Relaxed structures from a DFT study of OH on Se's site in free-standing monolayer InSe

They can include metastable forms and reference structures, such as a clean host or a free molecule. Learned potentials proposed many of the starting structures, and made any amorphous part.

A slab (HIn72OSe71, net moment 1 μB), relaxed in HSE06:
145
Lattice="24.2335 0 0 -12.1167 20.9868 0 0 0 21" pbc="T T F"
Se 20.137 2.303 7.524
Se -0.038 2.362 7.54
Se -2.016 5.905 7.523
Se 4.047 2.328 7.634
Se 8.08 2.333 7.643
Se 12.113 2.334 7.639
Se 16.14 2.334 7.625
Se 2.022 5.828 7.642
Se 14.129 5.837 7.634
Se 18.17 5.84 7.611
Se 0.013 9.343 7.632
Se 16.152 9.342 7.634
Se -4.041 9.351 7.625
Se -6.055 12.839 7.639
Se -2.008 12.833 7.64
Se -8.071 16.332 7.643
Se -4.026 16.325 7.642
Se 0.014 16.323 7.646
Se -10.083 19.828 7.633
Se -6.04 19.818 7.633
Se -2.008 19.821 7.642
Se 2.025 19.819 7.64
Se 6.058 19.813 7.633
Se 10.106 19.832 7.642
Se 6.058 5.836 7.654
Se 10.094 5.836 7.651
Se 4.046 9.318 7.668
Se 8.079 9.333 7.664
Se 12.113 9.337 7.651
Se 2.035 12.828 7.651
Se 6.07 12.826 7.672
Se 10.1 12.833 7.664
Se 14.136 12.837 7.651
Se 4.051 16.32 7.651
Se 8.096 16.333 7.669
Se 12.118 16.332 7.654
In 0.008 0.068 8.822
In 1.972 3.469 8.822
In 18.183 3.497 8.849
In 22.129 3.555 8.777
In -4.027 7 8.849
In 8.091 0 8.893
In 12.127 0.003 8.895
In 16.161 0.006 8.886
In 20.188 0.026 8.865
In 6.061 3.5 8.893
In 10.1 3.5 8.898
In 14.134 3.504 8.888
In -0.02 7 8.864
In 4.034 6.984 8.916
In 8.078 6.999 8.911
In 12.118 7.002 8.899
In 16.157 7.002 8.876
In -6.058 10.503 8.888
In -2.015 10.497 8.885
In 2.023 10.497 8.905
In 6.061 10.493 8.923
In 10.099 10.5 8.915
In 14.138 10.501 8.899
In -8.072 13.999 8.898
In -4.03 13.992 8.894
In 0.011 13.991 8.9
In 4.046 13.995 8.913
In 8.086 14.002 8.923
In 12.121 14.001 8.911
In -10.091 17.498 8.893
In -6.045 17.49 8.893
In -2.006 17.489 8.897
In 2.031 17.491 8.9
In 6.064 17.495 8.905
In 10.112 17.512 8.917
In -8.058 20.983 8.884
In 0.09 0.063 11.622
In -1.909 3.438 11.62
In 2.017 3.399 11.622
In 12.137 0.003 11.694
In 16.177 0.012 11.686
In 20.216 0.051 11.666
In 6.083 3.499 11.692
In 10.11 3.499 11.697
In 14.147 3.503 11.687
In 18.203 3.503 11.651
In 4.014 6.947 11.718
In -4.022 6.978 11.651
In -0.027 6.962 11.665
In 8.077 6.997 11.71
In 12.121 7.001 11.698
In 16.16 7.001 11.675
In -6.05 10.492 11.687
In -2.013 10.48 11.685
In 2.019 10.481 11.702
In 6.054 10.483 11.723
In 10.099 10.5 11.714
In 14.141 10.499 11.698
In -8.065 13.991 11.697
In -4.024 13.983 11.694
In 0.013 13.985 11.699
In 4.047 13.994 11.712
In 8.091 14.012 11.723
In 12.122 14.003 11.711
In -10.08 17.479 11.692
In -6.037 17.482 11.693
In -2.001 17.486 11.696
In 2.037 17.492 11.7
In 6.074 17.507 11.702
In 10.133 17.547 11.719
In -8.037 20.971 11.683
In -4.015 20.983 11.693
O 0.587 2.001 12.535
Se 4.052 2.322 12.925
Se 12.13 2.335 12.948
Se 16.175 2.346 12.925
Se 20.226 2.367 12.911
Se 1.964 5.718 12.913
Se -2.026 5.792 12.91
Se 14.146 5.835 12.94
Se 18.185 5.832 12.907
Se -4.034 9.313 12.924
Se 0.002 9.293 12.933
Se 16.162 9.328 12.94
Se -6.047 12.823 12.947
Se -2.007 12.812 12.945
Se -8.06 16.325 12.95
Se -4.021 16.317 12.948
Se -10.076 19.826 12.925
Se -1.998 19.82 12.948
Se 2.043 19.828 12.945
Se 6.095 19.847 12.933
Se 10.172 19.937 12.914
Se 8.091 2.327 12.95
Se 6.058 5.818 12.963
Se 10.102 5.83 12.953
Se 4.026 9.292 12.958
Se 8.082 9.326 12.97
Se 12.123 9.332 12.956
Se 2.028 12.815 12.958
Se 6.067 12.828 12.965
Se 10.107 12.834 12.97
Se 14.145 12.833 12.954
Se 0.017 16.32 12.95
Se 4.058 16.332 12.959
Se 12.133 16.341 12.963
Se 8.108 16.364 12.959
Se -6.031 19.813 12.951
H 0.767 1.897 13.477

A slab (HIn72OSe71, charge -1), relaxed in HSE06:
145
Lattice="24.2335 0 0 -12.1167 20.9868 0 0 0 21" pbc="T T F"
Se 20.117 2.29 7.393
Se -2.022 5.919 7.393
Se 16.118 2.331 7.542
Se -0.075 2.375 7.534
Se 18.161 5.838 7.52
Se -4.056 9.362 7.541
Se 3.998 2.338 7.634
Se 8.056 2.334 7.582
Se 12.092 2.335 7.567
Se 2 5.791 7.63
Se 6.035 5.837 7.598
Se 10.074 5.836 7.587
Se 14.113 5.837 7.555
Se 0.004 9.343 7.564
Se 4.03 9.308 7.615
Se 8.063 9.332 7.602
Se 12.097 9.339 7.582
Se 16.138 9.344 7.554
Se -6.072 12.846 7.566
Se -2.022 12.84 7.566
Se 2.022 12.827 7.587
Se 6.057 12.826 7.612
Se 10.086 12.836 7.602
Se 14.119 12.842 7.587
Se -8.09 16.341 7.581
Se -4.046 16.332 7.579
Se -0.002 16.325 7.58
Se 4.039 16.321 7.588
Se 8.09 16.341 7.615
Se 12.098 16.339 7.597
Se -6.065 19.825 7.578
Se -2.03 19.824 7.579
Se 2.006 19.817 7.567
Se 6.048 19.811 7.564
Se -10.124 19.853 7.635
Se 10.123 19.857 7.631
In 18.199 3.477 8.743
In -4.009 6.988 8.742
In 8.064 0.002 8.835
In 12.112 0.005 8.823
In 16.152 0.007 8.806
In 20.177 0.061 8.794
In 6.033 3.5 8.843
In 10.078 3.496 8.831
In 14.124 3.502 8.81
In 22.038 3.601 8.813
In -0.062 6.982 8.794
In 8.054 6.995 8.849
In 12.107 6.999 8.826
In 16.157 6.995 8.789
In -2.027 10.494 8.806
In 2.004 10.491 8.843
In 10.084 10.501 8.848
In 14.129 10.5 8.825
In 18.166 10.503 8.809
In -8.086 14.008 8.83
In -4.045 13.994 8.823
In -0.004 13.991 8.831
In 12.106 14.012 8.849
In -6.067 17.5 8.835
In -2.024 17.492 8.83
In 2.018 17.494 8.831
In 6.053 17.505 8.843
In 14.122 17.51 8.842
In 4.038 0.001 8.863
In -0.011 0.132 8.884
In 1.901 3.442 8.884
In 4.001 6.968 8.873
In 6.041 10.489 8.862
In 4.031 13.997 8.85
In 8.073 14.009 8.862
In 10.103 17.535 8.873
In 18.264 3.485 11.547
In -3.984 6.929 11.546
In 8.077 -0.001 11.636
In 12.125 0.005 11.622
In 16.169 0.017 11.606
In 20.208 0.072 11.602
In -1.636 3.285 11.619
In 6.061 3.501 11.636
In 10.1 3.494 11.629
In 14.155 3.499 11.607
In -0.056 6.952 11.602
In 8.058 6.994 11.648
In 12.116 6.995 11.624
In 16.169 6.988 11.586
In -6.05 10.477 11.606
In -2.027 10.475 11.605
In 2.001 10.477 11.639
In 10.087 10.499 11.647
In 14.136 10.493 11.624
In -8.073 13.99 11.628
In -4.039 13.982 11.622
In -0.002 13.984 11.631
In 4.032 13.996 11.648
In 12.109 14.007 11.648
In -6.057 17.491 11.635
In -2.016 17.488 11.629
In 2.025 17.496 11.631
In 6.064 17.515 11.64
In 14.137 17.481 11.635
In 0.004 0.254 11.71
In 1.785 3.367 11.711
In 3.984 6.931 11.672
In 6.035 10.481 11.661
In 8.077 14.017 11.661
In 10.126 17.566 11.672
In -8.07 20.983 11.657
Se 16.193 2.355 12.827
Se 20.271 2.382 12.815
Se -2.026 5.747 12.818
Se 18.194 5.82 12.8
Se -4.04 9.287 12.827
O 0.841 1.839 12.944
Se 4.045 2.349 12.856
Se 8.087 2.33 12.889
Se 12.131 2.338 12.871
Se 1.939 5.76 12.892
Se 6.05 5.823 12.912
Se 10.096 5.83 12.881
Se 14.146 5.835 12.858
Se -0.019 9.302 12.862
Se 4.012 9.297 12.897
Se 8.071 9.328 12.904
Se 12.115 9.328 12.882
Se 16.157 9.317 12.857
Se -6.056 12.811 12.871
Se -2.023 12.811 12.871
Se 2.012 12.819 12.892
Se 6.053 12.829 12.9
Se 10.094 12.83 12.904
Se 14.136 12.826 12.88
Se -8.07 16.314 12.889
Se -4.034 16.315 12.878
Se 0.004 16.322 12.88
Se 4.042 16.334 12.892
Se 12.119 16.332 12.911
Se 8.091 16.362 12.898
Se -10.104 19.801 12.858
Se -6.04 19.811 12.904
Se -2.009 19.822 12.878
Se 2.031 19.832 12.871
Se 6.074 19.852 12.862
Se 10.119 19.924 12.892
H 1.453 1.487 13.607

A slab (HIn72OSe71, charge -1), relaxed in HSE06:
145
Lattice="24.2335 0 0 -12.1167 20.9868 0 0 0 21" pbc="T T F"
Se 20.123 2.282 7.429
Se -2.018 5.881 7.431
Se 12.102 2.324 7.545
Se 16.115 2.316 7.529
Se -0.044 2.376 7.546
Se 14.13 5.84 7.549
Se 18.17 5.833 7.533
Se 4.021 2.343 7.627
Se 8.078 2.327 7.558
Se 2.033 5.795 7.621
Se 6.065 5.847 7.576
Se 10.099 5.843 7.567
Se -4.049 9.333 7.57
Se 0.009 9.32 7.574
Se 4.046 9.318 7.601
Se 8.085 9.348 7.59
Se 16.15 9.346 7.57
Se 12.117 9.352 7.581
Se -6.072 12.834 7.593
Se -2.024 12.816 7.578
Se 2.02 12.809 7.591
Se 6.066 12.832 7.605
Se 10.102 12.853 7.604
Se 14.129 12.854 7.601
Se -8.095 16.345 7.604
Se -4.049 16.316 7.584
Se -0.009 16.305 7.581
Se 4.032 16.307 7.585
Se 8.091 16.345 7.613
Se 12.109 16.361 7.612
Se -6.062 19.822 7.579
Se -2.031 19.809 7.574
Se 2 19.8 7.561
Se 6.042 19.803 7.57
Se -10.108 19.857 7.607
Se 10.111 19.866 7.616
In 18.181 3.468 8.744
In 8.068 -0.001 8.827
In 20.177 0.035 8.818
In 6.066 3.507 8.815
In 10.096 3.499 8.805
In 14.125 3.499 8.792
In 22.078 3.557 8.804
In -4.003 6.963 8.776
In -0.037 6.959 8.795
In 8.084 7.008 8.829
In 12.124 7.009 8.815
In 16.166 6.996 8.797
In -6.056 10.493 8.835
In -2.019 10.474 8.823
In 2.013 10.474 8.844
In 10.104 10.518 8.844
In 14.141 10.514 8.836
In -4.04 13.984 8.837
In -0.006 13.973 8.836
In 4.032 13.984 8.848
In -6.063 17.497 8.843
In -2.027 17.478 8.831
In 2.012 17.477 8.829
In 6.048 17.493 8.841
In -0.008 20.983 8.812
In 4.026 20.981 8.803
In 0.008 0.09 8.931
In 1.932 3.449 8.865
In 4.038 6.98 8.855
In 6.059 10.497 8.851
In -8.081 14.017 8.854
In 8.081 14.018 8.86
In 12.116 14.035 8.859
In -10.107 17.542 8.869
In 10.101 17.556 8.871
In -8.081 20.985 8.861
In 18.168 3.473 11.544
In 20.145 0.015 11.632
In 22.352 3.101 11.605
In 6.166 3.521 11.604
In 10.13 3.501 11.602
In 14.134 3.498 11.589
In -3.955 6.859 11.581
In -0.024 6.883 11.599
In 8.1 7.016 11.628
In 12.136 7.011 11.613
In 16.177 6.993 11.595
In -2.016 10.44 11.621
In 2.005 10.445 11.642
In -6.034 10.46 11.633
In 6.06 10.495 11.65
In 10.109 10.523 11.643
In 14.149 10.513 11.635
In -4.036 13.969 11.636
In -0.008 13.959 11.636
In 4.026 13.972 11.646
In -6.062 17.491 11.643
In -2.026 17.472 11.629
In 2.009 17.472 11.628
In 6.042 17.484 11.638
In -4.045 20.981 11.627
In -0.007 20.981 11.611
In 4.016 20.983 11.602
In -0.223 0.605 11.723
In 2.128 3.433 11.678
In 4.048 6.967 11.654
In -8.078 14.021 11.653
In 8.084 14.028 11.659
In 12.12 14.046 11.658
In -10.131 17.606 11.668
In 10.117 17.601 11.672
In -8.099 20.974 11.659
Se 16.132 2.333 12.834
Se -1.973 5.593 12.792
Se 14.15 5.83 12.85
Se 18.186 5.801 12.816
Se -4.02 9.233 12.841
Se -10.209 19.954 12.825
O 0.954 2.112 12.873
Se 4.211 2.339 12.886
Se 8.144 2.33 12.881
Se 12.129 2.329 12.862
Se 20.095 2.328 12.87
Se 2.025 5.786 12.891
Se 6.101 5.837 12.892
Se 10.121 5.834 12.863
Se -0.009 9.24 12.861
Se 4.044 9.31 12.897
Se 8.095 9.341 12.893
Se 12.128 9.337 12.881
Se 16.16 9.316 12.874
Se -6.057 12.806 12.883
Se -2.022 12.779 12.881
Se 2.007 12.788 12.891
Se 6.061 12.831 12.898
Se 10.105 12.85 12.903
Se 14.135 12.843 12.897
Se -4.039 16.304 12.887
Se -0.009 16.299 12.881
Se 4.02 16.305 12.891
Se -8.098 16.362 12.89
Se 8.084 16.365 12.895
Se 12.112 16.372 12.915
Se -6.047 19.815 12.897
Se -2.019 19.81 12.871
Se 2.001 19.81 12.867
Se 6.008 19.81 12.877
Se 10.083 19.935 12.903
H 1.516 1.754 13.571

A slab (HIn72OSe71, charge +1), relaxed in rev-vdW-DF2:
145
Lattice="24.2958 0 0 -12.1479 21.0408 0 0 0 21" pbc="T T F"
Se 0 2.338 7.591
Se 4.086 2.328 7.779
Se 20.21 2.327 7.779
Se -2.034 5.881 7.779
Se 2.035 5.881 7.78
Se 6.086 5.851 7.845
Se 18.21 5.851 7.845
Se 0 9.379 7.815
Se 12.148 16.351 7.844
Se -10.097 19.845 7.779
Se 10.096 19.845 7.779
Se -6.05 19.858 7.814
Se 6.05 19.858 7.814
Se 8.105 2.34 7.856
Se 12.148 2.341 7.87
Se 16.191 2.34 7.856
Se 10.127 5.846 7.874
Se 14.169 5.846 7.874
Se -4.054 9.356 7.856
Se 4.054 9.356 7.856
Se 8.102 9.354 7.874
Se 12.148 9.351 7.881
Se 16.194 9.353 7.874
Se -6.077 12.856 7.87
Se -2.027 12.864 7.853
Se 2.027 12.864 7.853
Se 6.077 12.856 7.87
Se 10.123 12.854 7.874
Se 14.173 12.854 7.873
Se -8.097 16.358 7.856
Se -4.045 16.36 7.852
Se 0 16.365 7.856
Se 4.045 16.36 7.853
Se 8.097 16.358 7.856
Se -2.018 19.871 7.852
Se 2.018 19.87 7.852
In 0 0.032 8.908
In -1.997 3.49 8.909
In 1.996 3.49 8.909
In 6.081 3.515 9.124
In 18.215 3.515 9.124
In 0 7.04 9.072
In 4.06 7.016 9.124
In 20.236 7.016 9.124
In -2.023 10.528 9.134
In 2.023 10.528 9.134
In 0 14.029 9.146
In -6.066 17.531 9.133
In -2.023 17.533 9.146
In 2.023 17.533 9.146
In 6.066 17.531 9.133
In 10.127 17.523 9.123
In 14.169 17.523 9.124
In -8.076 21.027 9.072
In -4.044 21.035 9.133
In 4.043 21.035 9.133
In 8.075 21.027 9.072
In 12.148 -0.001 9.151
In 10.126 3.509 9.161
In 14.17 3.509 9.161
In 8.105 7.017 9.159
In 12.148 7.015 9.17
In 16.191 7.017 9.159
In -6.077 10.522 9.161
In 6.077 10.522 9.161
In 10.125 10.519 9.17
In 14.171 10.519 9.17
In -8.099 14.024 9.16
In -4.048 14.028 9.151
In 4.048 14.027 9.152
In 8.099 14.024 9.161
In 12.148 14.019 9.158
In 0 0.043 11.722
In -1.988 3.485 11.723
In 1.988 3.485 11.723
In 6.041 3.513 11.934
In 18.255 3.513 11.934
In 0 7.025 11.874
In 4.039 6.982 11.934
In 20.258 6.982 11.934
In -2.019 10.517 11.941
In 2.019 10.517 11.941
In -6.074 17.54 11.94
In 6.075 17.54 11.94
In 10.145 17.559 11.933
In 14.15 17.559 11.934
In -8.088 21.035 11.873
In -4.055 21.038 11.94
In 4.055 21.038 11.94
In 8.089 21.035 11.874
In 12.148 0 11.958
In 10.113 3.507 11.969
In 14.184 3.507 11.969
In 8.096 7.012 11.967
In 12.148 7.012 11.978
In 16.2 7.012 11.967
In -6.068 10.511 11.969
In 6.069 10.511 11.97
In 10.122 10.521 11.979
In 14.174 10.521 11.978
In -8.104 14.036 11.969
In -4.049 14.027 11.958
In 0 14.025 11.954
In 4.049 14.027 11.959
In 8.104 14.037 11.97
In 12.148 14.03 11.967
In -2.026 17.535 11.953
In 2.026 17.535 11.954
O 0 2.337 12.428
Se 3.918 2.34 13.144
Se 20.378 2.34 13.144
Se -1.961 5.729 13.144
Se 1.961 5.729 13.144
Se -10.191 19.984 13.144
Se 10.192 19.984 13.143
Se 8.052 2.336 13.231
Se 16.244 2.336 13.231
Se 6.051 5.831 13.243
Se 18.245 5.831 13.242
Se -4.024 9.312 13.232
Se 0 9.316 13.222
Se 4.024 9.312 13.232
Se -2.024 12.846 13.242
Se 2.024 12.846 13.242
Se -8.12 16.406 13.231
Se -4.059 16.372 13.242
Se 0 16.365 13.243
Se 4.059 16.372 13.242
Se 8.121 16.407 13.231
Se 12.148 16.391 13.242
Se -6.104 19.889 13.222
Se -2.036 19.877 13.241
Se 2.035 19.877 13.242
Se 6.104 19.889 13.222
Se 12.148 2.337 13.251
Se 10.115 5.841 13.263
Se 14.182 5.841 13.262
Se 8.091 9.345 13.263
Se 16.205 9.346 13.262
Se 12.148 9.351 13.268
Se -6.073 12.859 13.251
Se 6.073 12.859 13.252
Se 10.125 12.867 13.263
Se 14.171 12.868 13.262
H 0.001 2.336 13.409

A slab (HIn72OSe71, net moment 1 μB), relaxed in rev-vdW-DF2:
145
Lattice="24.2958 0 0 -12.1479 21.0408 0 0 0 21" pbc="T T F"
Se 0 2.338 7.57
Se 4.088 2.324 7.732
Se 20.209 2.324 7.732
Se -2.032 5.884 7.731
Se 2.032 5.885 7.731
Se -10.093 19.846 7.734
Se 10.092 19.846 7.733
Se 8.105 2.34 7.81
Se 12.148 2.341 7.822
Se 16.19 2.34 7.809
Se 6.084 5.85 7.799
Se 10.126 5.846 7.825
Se 14.169 5.846 7.825
Se 18.212 5.85 7.799
Se -4.055 9.356 7.809
Se 0 9.381 7.77
Se 4.055 9.356 7.809
Se 8.101 9.353 7.825
Se 12.148 9.351 7.831
Se 16.194 9.353 7.825
Se -6.077 12.857 7.822
Se -2.027 12.866 7.805
Se 2.027 12.866 7.805
Se 6.076 12.857 7.822
Se 10.123 12.855 7.826
Se 14.173 12.855 7.826
Se -8.097 16.358 7.81
Se -4.045 16.36 7.806
Se 0 16.365 7.808
Se 4.044 16.36 7.806
Se 8.097 16.358 7.81
Se 12.148 16.354 7.8
Se -6.049 19.857 7.772
Se -2.018 19.87 7.806
Se 2.017 19.87 7.806
Se 6.049 19.857 7.771
In 0 0.029 8.892
In -2 3.493 8.891
In 2.001 3.493 8.89
In 0 7.036 9.025
In -8.079 21.029 9.028
In 8.079 21.03 9.027
In 12.148 -0.001 9.103
In 6.075 3.51 9.079
In 10.125 3.508 9.113
In 14.171 3.507 9.113
In 18.221 3.51 9.078
In 4.053 7.013 9.077
In 8.102 7.015 9.109
In 12.148 7.014 9.12
In 16.194 7.015 9.109
In 20.243 7.013 9.077
In -6.076 10.521 9.113
In -2.024 10.528 9.085
In 2.023 10.528 9.085
In 6.075 10.521 9.113
In 10.124 10.52 9.12
In 14.172 10.52 9.12
In -8.099 14.026 9.113
In -4.049 14.028 9.103
In 0 14.029 9.097
In 4.048 14.028 9.103
In 8.099 14.026 9.113
In 12.148 14.023 9.109
In -6.067 17.532 9.087
In -2.024 17.533 9.098
In 2.023 17.533 9.098
In 6.067 17.532 9.086
In 10.126 17.531 9.078
In 14.17 17.531 9.08
In -4.044 21.036 9.087
In 4.044 21.036 9.086
In 0 0.074 11.715
In -1.961 3.47 11.714
In 1.961 3.47 11.713
In -0.001 7.019 11.83
In -8.094 21.038 11.832
In 8.094 21.038 11.832
In 12.148 0 11.911
In 16.203 -0.002 11.894
In 6.041 3.507 11.89
In 10.114 3.504 11.922
In 14.183 3.504 11.922
In 18.255 3.506 11.89
In -4.033 6.985 11.889
In 4.033 6.985 11.889
In 8.094 7.011 11.918
In 12.148 7.012 11.928
In 16.202 7.011 11.917
In -6.067 10.513 11.922
In -2.021 10.517 11.893
In 2.02 10.517 11.893
In 6.067 10.513 11.922
In 10.122 10.521 11.928
In 14.174 10.521 11.928
In -8.101 14.037 11.922
In -4.049 14.027 11.91
In 0 14.025 11.906
In 4.049 14.027 11.91
In 8.101 14.037 11.922
In 12.148 14.032 11.918
In -6.075 17.539 11.895
In -2.026 17.534 11.906
In 2.026 17.535 11.906
In 6.075 17.54 11.894
In -10.14 17.562 11.892
In 10.14 17.563 11.89
In -4.055 21.039 11.895
O 0 2.338 12.446
Se 3.932 2.339 13.106
Se 20.364 2.34 13.107
Se -1.968 5.743 13.106
Se 1.967 5.743 13.105
Se -10.183 19.972 13.107
Se 10.183 19.973 13.107
Se 8.06 2.334 13.186
Se 12.148 2.335 13.204
Se 16.236 2.334 13.186
Se 6.052 5.832 13.19
Se 10.115 5.841 13.211
Se 14.181 5.841 13.211
Se 18.244 5.832 13.19
Se -4.027 9.32 13.185
Se 0 9.319 13.171
Se 4.027 9.32 13.185
Se 8.092 9.346 13.211
Se 16.204 9.346 13.211
Se 12.148 9.351 13.217
Se -2.023 12.849 13.193
Se 2.023 12.849 13.193
Se -6.072 12.859 13.204
Se 6.071 12.86 13.204
Se 10.124 12.867 13.211
Se 14.171 12.866 13.211
Se -8.115 16.399 13.187
Se -4.057 16.371 13.194
Se 0 16.365 13.194
Se 4.057 16.371 13.193
Se 8.115 16.4 13.186
Se 12.147 16.39 13.191
Se -6.102 19.888 13.174
Se -2.034 19.875 13.194
Se 2.033 19.875 13.194
Se 6.101 19.888 13.173
H 0 2.339 13.43

A slab (HIn72OSe71, charge -1), relaxed in rev-vdW-DF2:
145
Lattice="24.2958 0 0 -12.1479 21.0408 0 0 0 21" pbc="T T F"
Se 20.181 2.289 7.386
Se -2.019 5.907 7.376
Se 8.101 2.337 7.517
Se 12.137 2.334 7.512
Se 16.164 2.327 7.496
Se -0.048 2.379 7.475
Se 18.219 5.848 7.49
Se 6.081 5.863 7.528
Se 10.127 5.857 7.529
Se 14.17 5.854 7.514
Se -4.059 9.362 7.524
Se 0.01 9.355 7.519
Se 8.106 9.369 7.544
Se 12.15 9.371 7.538
Se 16.194 9.367 7.528
Se 2.027 12.85 7.543
Se -6.084 12.868 7.545
Se -2.027 12.857 7.531
Se -8.11 16.383 7.548
Se -4.054 16.361 7.536
Se -0.005 16.354 7.537
Se 4.043 16.352 7.538
Se -10.124 19.901 7.536
Se -6.07 19.874 7.524
Se -2.031 19.866 7.532
Se 2.008 19.857 7.522
Se 6.058 19.856 7.521
Se 10.126 19.908 7.549
Se 4.034 2.351 7.564
Se 2.035 5.818 7.56
Se 4.056 9.344 7.551
Se 6.081 12.865 7.557
Se 10.127 12.88 7.554
Se 14.168 12.881 7.553
Se 8.109 16.384 7.562
Se 12.139 16.395 7.552
In 18.24 3.479 8.741
In 4.05 -0.001 8.826
In 8.092 0.002 8.816
In 12.143 0 8.81
In 20.228 0.037 8.799
In 1.932 3.459 8.822
In 6.077 3.517 8.802
In 10.123 3.509 8.805
In 14.167 3.508 8.797
In 22.144 3.574 8.805
In -4.008 6.983 8.762
In -0.04 6.987 8.774
In 4.045 6.999 8.838
In 8.104 7.025 8.821
In 12.158 7.024 8.814
In 16.212 7.012 8.795
In -6.07 10.521 8.826
In -2.022 10.508 8.809
In 2.019 10.507 8.829
In 6.074 10.523 8.838
In 10.13 10.541 8.834
In 14.179 10.536 8.828
In -4.049 14.024 8.826
In -0.004 14.015 8.826
In 4.044 14.024 8.836
In 8.102 14.05 8.846
In -8.099 14.05 8.839
In 12.148 14.064 8.841
In -6.076 17.544 8.824
In -2.029 17.528 8.822
In 2.02 17.527 8.822
In 6.063 17.54 8.828
In -10.133 17.582 8.834
In 10.127 17.594 8.848
In 4.041 21.038 8.798
In 0.003 0.088 8.863
In 4.038 -0.002 11.631
In 8.093 0 11.624
In 12.144 -0.002 11.617
In 16.183 -0.001 11.606
In 20.208 0.019 11.618
In -1.794 3.112 11.633
In 2.081 3.444 11.646
In 6.16 3.53 11.601
In 10.153 3.509 11.61
In 14.182 3.506 11.602
In 18.246 3.482 11.551
In -3.962 6.889 11.576
In -0.026 6.921 11.586
In 4.052 6.985 11.644
In 8.117 7.031 11.628
In 12.169 7.025 11.619
In 16.224 7.009 11.6
In -6.048 10.491 11.632
In -2.02 10.477 11.615
In 2.011 10.48 11.634
In 6.074 10.522 11.645
In 10.135 10.545 11.64
In 14.188 10.536 11.634
In -4.046 14.011 11.632
In -0.006 14.002 11.633
In 4.038 14.013 11.642
In -8.097 14.054 11.646
In 12.151 14.073 11.648
In -6.076 17.539 11.631
In -2.03 17.522 11.628
In 2.018 17.523 11.63
In 6.061 17.533 11.632
In -10.155 17.629 11.64
In -0.134 0.471 11.69
In 8.105 14.061 11.653
In 10.144 17.636 11.657
Se -1.972 5.625 12.824
Se -10.222 19.993 12.85
O 0.846 2.138 12.877
Se 8.149 2.339 12.914
Se 12.163 2.337 12.905
Se 16.198 2.341 12.874
Se 20.2 2.334 12.897
Se 4.174 2.351 12.899
Se 2.018 5.798 12.909
Se 10.144 5.849 12.903
Se 14.192 5.846 12.893
Se 18.244 5.817 12.855
Se 6.107 5.851 12.922
Se -4.026 9.266 12.874
Se -0.008 9.276 12.891
Se 4.051 9.333 12.925
Se 16.205 9.341 12.91
Se 8.113 9.364 12.926
Se 12.159 9.361 12.917
Se -6.072 12.845 12.916
Se -2.027 12.821 12.914
Se 2.015 12.827 12.922
Se 6.077 12.865 12.929
Se 10.132 12.881 12.933
Se 14.173 12.876 12.927
Se -0.007 16.347 12.916
Se -8.12 16.407 12.914
Se -4.053 16.353 12.917
Se 4.036 16.351 12.925
Se 8.11 16.408 12.922
Se 12.147 16.41 12.937
Se -6.072 19.872 12.922
Se -2.027 19.866 12.907
Se 2.013 19.865 12.906
Se 6.041 19.865 12.909
Se 10.123 19.982 12.926
H 1.401 1.828 13.624
